Relaxed crystal structures

AlSbSe4 (I222), relaxed in r2SCAN+rVV10:
{"group": "I222", "cell": {"a": 9.345, "b": 6.296, "c": 6.327}, "sites": [["Al", "2a", 0, 0, 0], ["Sb", "2c", 0, 0, 0.5], ["Se", "8k", 0.1338, 0.2225, 0.2404]]}

SrAl12Sb6Se10 (I-43m), relaxed in r2SCAN+rVV10:
{"group": "I-43m", "cell": {"a": 11.796}, "sites": [["Sr", "2a", 0, 0, 0], ["Al", "24g", 0.1179, 0.1179, 0.3611], ["Sb", "12d", 0.25, 0.5, 0], ["Se", "12e", 0.2521, 0, 0], ["Se", "8c", 0.2375, 0.2375, 0.2375]]}

LiGa2SbSe2 (P63mc), relaxed in r2SCAN+rVV10:
{"group": "P6_3mc", "cell": {"a": 12.365, "c": 6.825}, "sites": [["Li", "6c", 0.4459, 0.5541, 0.005], ["Ga", "6c", 0.1174, 0.8826, -0.0406], ["Ga", "6c", 0.2292, 0.7708, 0.5037], ["Sb", "6c", 0.1173, 0.8827, 0.3448], ["Se", "6c", 0.2255, 0.7745, 0.8586], ["Se", "6c", 0.4409, 0.5591, 0.3846]]}

GaSbSiSe2 (P63mc), relaxed in r2SCAN+rVV10:
{"group": "P6_3mc", "cell": {"a": 11.919, "c": 6.713}, "sites": [["Ga", "6c", 0.1249, 0.8751, 0], ["Sb", "6c", 0.1214, 0.8786, 0.3928], ["Si", "6c", 0.2345, 0.7655, 0.5585], ["Se", "6c", 0.2343, 0.7657, 0.8968], ["Se", "6c", 0.4407, 0.5593, 0.4312]]}

Li5Ga11Sb6SiSe12 (P1), relaxed in r2SCAN+rVV10:
{"group": "P1", "cell": {"a": 12.263, "b": 12.267, "c": 6.805, "alpha": 90.02, "beta": 90.01, "gamma": 119.69}, "sites": [["Li", "1a", 0.4459, 0.5541, 0.005], ["Li", "1a", 0.1083, 0.5538, 0.0005], ["Li", "1a", 0.55, 0.4365, 0.5118], ["Li", "1a", 0.5446, 0.0918, 0.5175], ["Li", "1a", 0.8848, 0.4368, 0.514], ["Si", "1a", 0.2277, 0.7642, 0.5052], ["Ga", "1a", 0.1146, 0.8735, 0.9532], ["Ga", "1a", 0.1127, 0.2271, 0.9622], ["Ga", "1a", 0.7553, 0.8727, 0.9595], ["Ga", "1a", 0.8761, 0.1091, 0.4649], ["Ga", "1a", 0.8764, 0.7559, 0.4632], ["Ga", "1a", 0.2341, 0.1109, 0.4645], ["Ga", "1a", 0.2282, 0.4505, 0.5093], ["Ga", "1a", 0.5345, 0.762, 0.5154], ["Ga", "1a", 0.7611, 0.2177, 0.0073], ["Ga", "1a", 0.7662, 0.5325, 0.0059], ["Ga", "1a", 0.4588, 0.2187, 0.0065], ["Sb", "1a", 0.1146, 0.8729, 0.3448], ["Sb", "1a", 0.1116, 0.226, 0.3484], ["Sb", "1a", 0.758, 0.8745, 0.3463], ["Sb", "1a", 0.8779, 0.1088, 0.85], ["Sb", "1a", 0.8775, 0.7569, 0.849], ["Sb", "1a", 0.2328, 0.1106, 0.8504], ["Se", "1a", 0.4229, 0.8628, 0.3709], ["Se", "1a", 0.2338, 0.7747, 0.8422], ["Se", "1a", 0.1172, 0.5597, 0.3917], ["Se", "1a", 0.2227, 0.445, 0.8637], ["Se", "1a", 0.5395, 0.7754, 0.8657], ["Se", "1a", 0.7673, 0.2178, 0.365], ["Se", "1a", 0.7694, 0.5396, 0.3621], ["Se", "1a", 0.4498, 0.2177, 0.364], ["Se", "1a", 0.4382, 0.5509, 0.3861], ["Se", "1a", 0.5539, 0.4323, 0.8892], ["Se", "1a", 0.5496, 0.0972, 0.8994], ["Se", "1a", 0.8796, 0.4321, 0.8912]]}

Li5Ga11Sb6SiSe9S3 (P1), relaxed in r2SCAN+rVV10:
{"group": "P1", "cell": {"a": 12.178, "b": 12.233, "c": 6.773, "alpha": 90.21, "beta": 89.92, "gamma": 119.56}, "sites": [["Li", "1a", 0.4459, 0.5561, 0.003], ["Li", "1a", 0.11, 0.555, 0.9973], ["Li", "1a", 0.5468, 0.4307, 0.511], ["Li", "1a", 0.5428, 0.0888, 0.538], ["Li", "1a", 0.8823, 0.4312, 0.5133], ["Si", "1a", 0.2236, 0.7592, 0.5168], ["Ga", "1a", 0.1133, 0.8655, 0.9496], ["Ga", "1a", 0.1084, 0.2189, 0.9621], ["Ga", "1a", 0.7463, 0.864, 0.9576], ["Ga", "1a", 0.8721, 0.1036, 0.4631], ["Ga", "1a", 0.8734, 0.7507, 0.4609], ["Ga", "1a", 0.2318, 0.1051, 0.4619], ["Ga", "1a", 0.226, 0.446, 0.51], ["Ga", "1a", 0.5329, 0.757, 0.5277], ["Ga", "1a", 0.755, 0.212, 0.0068], ["Ga", "1a", 0.7635, 0.5269, 0.0034], ["Ga", "1a", 0.4592, 0.2131, 0.0057], ["Sb", "1a", 0.1126, 0.8667, 0.3433], ["Sb", "1a", 0.1089, 0.2211, 0.349], ["Sb", "1a", 0.7532, 0.8686, 0.346], ["Sb", "1a", 0.8712, 0.1008, 0.8496], ["Sb", "1a", 0.8742, 0.7517, 0.848], ["Sb", "1a", 0.2316, 0.1031, 0.8492], ["Se", "1a", 0.4218, 0.8604, 0.3899], ["Se", "1a", 0.1153, 0.5564, 0.3933], ["Se", "1a", 0.2193, 0.4378, 0.8653], ["Se", "1a", 0.7614, 0.2116, 0.3655], ["Se", "1a", 0.7666, 0.5341, 0.3608], ["Se", "1a", 0.4489, 0.2114, 0.364], ["Se", "1a", 0.4371, 0.548, 0.3879], ["Se", "1a", 0.5496, 0.4266, 0.8891], ["Se", "1a", 0.8782, 0.4263, 0.8912], ["S", "1a", 0.2187, 0.7635, 0.8335], ["S", "1a", 0.5414, 0.7652, 0.8614], ["S", "1a", 0.5535, 0.1051, 0.8994]]}

CsSbSe3 (Immm), relaxed in r2SCAN+rVV10:
{"group": "Immm", "cell": {"a": 10.517, "b": 7.648, "c": 8.706}, "sites": [["Cs", "4j", 0.5, 0, 0.264], ["Sb", "4e", 0.1675, 0, 0], ["Se", "4i", 0, 0, 0.2185], ["Se", "8n", 0.2833, 0.273, 0]]}

YGa6Sb3Se6 (P63mc), relaxed in r2SCAN+rVV10:
{"group": "P6_3mc", "cell": {"a": 12.31, "c": 6.822}, "sites": [["Y", "2b", "1/3", "2/3", 0.105], ["Ga", "6c", 0.1175, 0.8825, 0.9691], ["Ga", "6c", 0.2306, 0.7694, 0.5073], ["Sb", "6c", 0.1178, 0.8822, 0.3536], ["Se", "6c", 0.2252, 0.7748, 0.8589], ["Se", "6c", 0.4401, 0.5599, 0.3693]]}

NaSrSbSe3 (P1), relaxed in r2SCAN+rVV10:
{"group": "P1", "cell": {"a": 4.395, "b": 6.101, "c": 7.33, "alpha": 114.29, "beta": 105.64, "gamma": 91.81}, "sites": [["Na", "1a", 0.6667, 0.6667, 0.3333], ["Sr", "1a", 0.3504, 0.3323, 0.67], ["Sb", "1a", 0.925, 0.0344, 0.0056], ["Se", "1a", 0.6916, 0.1636, 0.326], ["Se", "1a", 0.3844, 0.8446, 0.6875], ["Se", "1a", 0.0064, 0.4643, 0.012]]}
